Relaxed structures: R-3m Al4C3(0001) on P63mc ZnO(0001)B

4 cells of Al4C3(0001) on 4 of ZnO(0001)B, with [11-20] along [11-20]; the film is strained by −2.9% and −2.9% in the plane and +0.7% along its normal. The learned potential PET-MAD placed the film on the substrate, for up to three pairs of terminations. DFT then relaxed up to 6 Å on each side of the interface, with the rest of the substrate held and the rest of the film rigid, and the same atoms of each slab alone.

The interface (48 Al, 36 C, 36 O and 36 Zn atoms), relaxed in r2SCAN+rVV10:
156
Lattice="6.4641 0 0 3.232 5.5981 0 0 0 61.44" pbc="T T F"
O 6.467 0.006 6.852
Zn 1.461 0.849 7.879
Zn 5.008 0.848 7.877
Zn 3.236 3.92 7.876
O 3.234 1.876 8.311
Zn 6.466 3.741 8.514
O 6.464 1.903 8.771
O 4.874 4.66 8.776
O 8.056 4.659 8.774
Zn 3.234 1.869 10.39
Zn 6.466 1.839 10.721
Zn 4.822 4.685 10.725
Zn 8.108 4.684 10.723
O 1.668 0.968 11.256
O 4.8 0.967 11.255
O 3.234 3.676 11.256
O 6.465 3.735 11.292
Zn 1.616 0.933 13.236
Zn 4.848 0.933 13.236
Zn 3.232 3.732 13.236
Zn 6.464 3.732 13.236
O 3.232 1.866 13.861
O 6.464 1.866 13.861
O 4.848 4.665 13.861
O 8.08 4.665 13.861
Zn 3.232 1.866 15.837
Zn 6.464 1.866 15.837
Zn 4.848 4.665 15.837
Zn 8.08 4.665 15.837
O 1.616 0.933 16.462
O 4.848 0.933 16.462
O 3.232 3.732 16.462
O 6.464 3.732 16.462
Zn 1.616 0.933 18.438
Zn 4.848 0.933 18.438
Zn 3.232 3.732 18.438
Zn 6.464 3.732 18.438
O 3.232 1.866 19.063
O 6.464 1.866 19.063
O 4.848 4.665 19.063
O 8.08 4.665 19.063
Zn 3.232 1.866 21.038
Zn 6.464 1.866 21.038
Zn 4.848 4.665 21.038
Zn 8.08 4.665 21.038
O 1.616 0.933 21.664
O 4.848 0.933 21.664
O 3.232 3.732 21.664
O 6.464 3.732 21.664
Zn 1.616 0.933 23.639
Zn 4.848 0.933 23.639
Zn 3.232 3.732 23.639
Zn 6.464 3.732 23.639
O 3.232 1.866 24.265
O 6.464 1.866 24.265
O 4.848 4.665 24.265
O 8.08 4.665 24.265
Zn 3.244 1.873 26.243
Zn 6.446 1.873 26.243
Zn 4.845 4.645 26.243
Zn 8.077 4.663 26.215
O 1.613 0.931 26.817
O 4.845 0.921 26.871
O 3.221 3.735 26.871
O 6.47 3.735 26.871
Zn 4.843 0.699 28.842
Zn 1.611 0.929 28.76
Zn 3.028 3.843 28.842
Zn 6.659 3.844 28.842
O 3.247 1.874 29.37
O 6.439 1.874 29.37
O 4.843 4.638 29.37
Al 3.239 1.869 31.194
Al 6.448 1.869 31.195
Al 4.844 4.648 31.195
Al 8.075 4.661 31.341
C 4.842 0.932 31.842
C 3.229 3.725 31.842
C 6.454 3.725 31.842
C 1.61 0.928 31.85
Al 1.607 0.927 33.767
Al 4.84 0.932 33.762
Al 3.228 3.724 33.762
Al 6.452 3.724 33.761
C 3.225 1.861 34.792
C 6.454 1.861 34.792
C 4.84 4.658 34.792
C 8.072 4.659 34.791
Al 4.84 2.793 35.77
Al 8.072 2.795 35.767
Al 6.457 5.591 35.767
Al 9.686 5.591 35.767
C 4.84 2.793 37.691
C 8.072 2.793 37.691
C 6.456 5.592 37.691
C 9.688 5.592 37.691
Al 3.224 1.86 38.044
Al 6.456 1.86 38.044
Al 4.84 4.659 38.044
Al 8.072 4.659 38.044
Al 4.84 2.793 39.87
Al 8.072 2.793 39.87
Al 6.456 5.592 39.87
Al 9.688 5.592 39.87
C 3.224 1.86 40.223
C 6.456 1.86 40.223
C 4.84 4.659 40.223
C 8.072 4.659 40.223
Al 3.224 1.86 42.134
Al 6.456 1.86 42.134
Al 4.84 4.659 42.134
Al 8.072 4.659 42.134
C 4.841 2.793 43.134
C 8.073 2.793 43.134
C 6.457 5.592 43.134
C 9.689 5.592 43.134
Al 1.609 0.927 44.134
Al 4.841 0.927 44.134
Al 3.225 3.726 44.134
Al 6.457 3.726 44.134
C 1.608 0.927 46.045
C 4.84 0.927 46.045
C 3.224 3.726 46.045
C 6.456 3.726 46.045
Al 4.84 2.793 46.398
Al 8.072 2.793 46.398
Al 6.456 5.592 46.398
Al 9.688 5.592 46.398
Al 1.608 0.927 48.223
Al 4.84 0.927 48.223
Al 3.224 3.726 48.223
Al 6.456 3.726 48.223
C 4.84 2.793 48.577
C 8.072 2.793 48.577
C 6.456 5.592 48.577
C 9.688 5.592 48.577
Al 4.84 2.787 50.485
Al 8.072 2.787 50.485
Al 6.456 5.587 50.485
Al 9.688 5.587 50.485
C 1.608 0.922 51.47
C 4.84 0.922 51.47
C 3.224 3.721 51.47
C 6.456 3.721 51.47
Al 3.226 1.856 52.491
Al 6.458 1.856 52.491
Al 4.842 4.655 52.491
Al 8.074 4.655 52.491
C 3.222 1.855 54.423
C 6.454 1.855 54.423
C 4.838 4.654 54.423
C 8.07 4.654 54.423
Al 1.606 0.922 54.708
Al 4.838 0.922 54.708
Al 3.222 3.721 54.708
Al 6.454 3.721 54.708

The strained slab of R-3m Al4C3(0001) alone (48 Al and 36 C atoms), relaxed in r2SCAN+rVV10:
84
Lattice="6.4641 0 0 3.232 5.5981 0 0 0 38.4" pbc="T T F"
Al 3.217 1.858 7.641
Al 6.448 1.858 7.641
Al 4.832 4.657 7.641
Al 8.065 4.657 7.641
C 1.601 0.925 7.907
C 4.832 0.925 7.907
C 3.216 3.724 7.907
C 6.448 3.724 7.907
Al 1.6 0.924 9.84
Al 4.833 0.924 9.84
Al 3.217 3.724 9.84
Al 6.449 3.724 9.84
C 3.217 1.857 10.847
C 6.449 1.858 10.848
C 4.833 4.656 10.848
C 8.065 4.657 10.848
Al 4.832 2.791 11.849
Al 8.064 2.791 11.849
Al 6.448 5.59 11.849
Al 9.68 5.59 11.849
C 4.832 2.791 13.761
C 8.064 2.791 13.761
C 6.448 5.59 13.761
C 9.68 5.59 13.761
Al 3.216 1.858 14.114
Al 6.447 1.858 14.114
Al 4.832 4.657 14.114
Al 8.064 4.657 14.114
Al 4.832 2.791 15.939
Al 8.064 2.791 15.939
Al 6.448 5.59 15.939
Al 9.68 5.59 15.939
C 3.216 1.858 16.293
C 6.447 1.858 16.293
C 4.832 4.657 16.293
C 8.064 4.657 16.293
Al 3.216 1.858 18.203
Al 6.448 1.858 18.203
Al 4.832 4.657 18.203
Al 8.064 4.657 18.203
C 4.832 2.791 19.204
C 8.064 2.791 19.204
C 6.448 5.59 19.204
C 9.68 5.59 19.204
Al 1.6 0.925 20.204
Al 4.832 0.925 20.204
Al 3.216 3.724 20.204
Al 6.448 3.724 20.204
C 1.599 0.925 22.114
C 4.831 0.925 22.114
C 3.216 3.724 22.114
C 6.448 3.724 22.114
Al 4.831 2.791 22.468
Al 8.064 2.791 22.468
Al 6.447 5.59 22.468
Al 9.68 5.59 22.468
Al 1.6 0.925 24.293
Al 4.832 0.925 24.293
Al 3.216 3.724 24.293
Al 6.448 3.724 24.293
C 4.832 2.791 24.647
C 8.064 2.791 24.647
C 6.447 5.59 24.647
C 9.68 5.59 24.647
Al 4.832 2.785 26.554
Al 8.064 2.785 26.554
Al 6.448 5.584 26.554
Al 9.68 5.584 26.554
C 1.599 0.92 27.54
C 4.831 0.92 27.54
C 3.215 3.719 27.54
C 6.447 3.719 27.54
Al 3.218 1.853 28.561
Al 6.45 1.853 28.561
Al 4.834 4.653 28.561
Al 8.066 4.653 28.561
C 3.213 1.853 30.493
C 6.446 1.853 30.493
C 4.829 4.652 30.493
C 8.062 4.652 30.493
Al 1.598 0.92 30.778
Al 4.83 0.92 30.778
Al 3.214 3.719 30.778
Al 6.446 3.719 30.778

The interface (48 Al, 36 C, 36 O and 36 Zn atoms), relaxed in r2SCAN+rVV10:
156
Lattice="6.4641 0 0 3.232 5.5981 0 0 0 60.48" pbc="T T F"
Zn 3.262 1.895 6.968
Zn 6.437 1.898 6.974
Zn 4.85 4.635 6.973
O 1.617 0.942 7.228
O 4.85 0.963 7.241
O 3.241 3.739 7.241
O 6.46 3.741 7.244
Zn 4.848 0.887 9.175
Zn 3.189 3.76 9.179
Zn 6.507 3.761 9.182
Zn 1.617 0.937 9.312
O 3.239 1.874 9.855
O 6.459 1.873 9.855
O 4.848 4.663 9.855
O 8.081 4.67 9.893
Zn 3.232 1.866 11.83
Zn 6.464 1.866 11.83
Zn 4.848 4.665 11.83
Zn 8.08 4.665 11.83
O 1.616 0.933 12.455
O 4.848 0.933 12.455
O 3.232 3.732 12.455
O 6.464 3.732 12.455
Zn 1.616 0.933 14.431
Zn 4.848 0.933 14.431
Zn 3.232 3.732 14.431
Zn 6.464 3.732 14.431
O 3.232 1.866 15.056
O 6.464 1.866 15.056
O 4.848 4.665 15.056
O 8.08 4.665 15.056
Zn 3.232 1.866 17.032
Zn 6.464 1.866 17.032
Zn 4.848 4.665 17.032
Zn 8.08 4.665 17.032
O 1.616 0.933 17.657
O 4.848 0.933 17.657
O 3.232 3.732 17.657
O 6.464 3.732 17.657
Zn 1.616 0.933 19.633
Zn 4.848 0.933 19.633
Zn 3.232 3.732 19.633
Zn 6.464 3.732 19.633
O 3.232 1.866 20.258
O 6.464 1.866 20.258
O 4.848 4.665 20.258
O 8.08 4.665 20.258
Zn 3.232 1.866 22.234
Zn 6.464 1.866 22.234
Zn 4.848 4.665 22.234
Zn 8.08 4.665 22.234
O 1.616 0.933 22.859
O 4.848 0.933 22.859
O 3.232 3.732 22.859
O 6.464 3.732 22.859
Zn 1.622 0.955 24.817
Zn 4.84 0.956 24.817
Zn 3.231 3.723 24.849
Zn 6.463 3.665 24.791
O 4.885 4.671 25.387
O 8.041 4.671 25.387
O 3.231 1.852 25.519
O 6.463 1.837 25.559
Zn 4.988 4.661 27.309
Zn 7.937 4.661 27.308
Zn 6.463 1.807 27.537
Zn 3.231 1.889 27.511
O 3.23 3.829 27.686
O 1.65 0.872 28.204
O 4.812 0.872 28.204
O 6.463 3.684 28.151
Zn 3.229 4.897 29.285
Al 6.464 3.618 30.05
Al 1.669 0.886 30.157
Al 4.792 0.886 30.158
C 6.461 1.744 30.602
C 4.802 4.53 30.634
C 8.121 4.531 30.635
C 3.23 1.597 30.88
Al 3.23 3.42 30.978
Al 6.461 1.728 32.525
Al 4.918 4.613 32.578
Al 8.005 4.613 32.578
Al 3.229 1.59 32.741
C 3.229 3.588 33.533
C 6.461 3.61 33.587
C 1.597 0.782 33.668
C 4.861 0.782 33.668
Al 1.601 2.673 34.597
Al 4.857 2.673 34.597
Al 3.229 5.451 34.611
Al 6.461 5.422 34.655
C 1.613 2.654 36.529
C 4.845 2.654 36.529
C 3.229 5.453 36.529
C 6.461 5.453 36.529
Al 1.613 0.788 36.882
Al 4.845 0.788 36.882
Al 3.229 3.587 36.882
Al 6.461 3.587 36.882
Al 1.613 2.654 38.707
Al 4.845 2.654 38.707
Al 3.229 5.453 38.707
Al 6.461 5.453 38.707
C 1.613 0.788 39.061
C 4.845 0.788 39.061
C 3.229 3.587 39.061
C 6.461 3.587 39.061
Al 1.613 0.788 40.971
Al 4.846 0.788 40.971
Al 3.229 3.587 40.971
Al 6.461 3.587 40.971
C 1.614 2.654 41.971
C 4.846 2.654 41.971
C 3.23 5.453 41.971
C 6.462 5.453 41.971
Al 3.23 1.721 42.971
Al 6.462 1.721 42.971
Al 4.846 4.521 42.971
Al 8.078 4.521 42.971
C 3.229 1.721 44.882
C 6.461 1.721 44.882
C 4.845 4.52 44.882
C 8.077 4.52 44.882
Al 1.613 2.655 45.235
Al 4.845 2.655 45.235
Al 3.229 5.453 45.235
Al 6.461 5.453 45.235
Al 3.229 1.721 47.061
Al 6.461 1.721 47.061
Al 4.845 4.52 47.061
Al 8.077 4.52 47.061
C 1.613 2.655 47.414
C 4.845 2.655 47.414
C 3.229 5.453 47.414
C 6.461 5.453 47.414
Al 1.613 2.66 49.322
Al 4.845 2.66 49.322
Al 3.229 5.459 49.322
Al 6.461 5.459 49.322
C 3.229 1.726 50.308
C 6.461 1.726 50.308
C 4.845 4.525 50.308
C 8.077 4.525 50.308
Al 1.615 0.793 51.329
Al 4.847 0.793 51.329
Al 3.231 3.592 51.329
Al 6.463 3.592 51.329
C 1.611 0.794 53.261
C 4.843 0.794 53.261
C 3.227 3.593 53.261
C 6.459 3.593 53.261
Al 3.227 1.726 53.546
Al 6.459 1.726 53.546
Al 4.843 4.525 53.546
Al 8.075 4.525 53.546
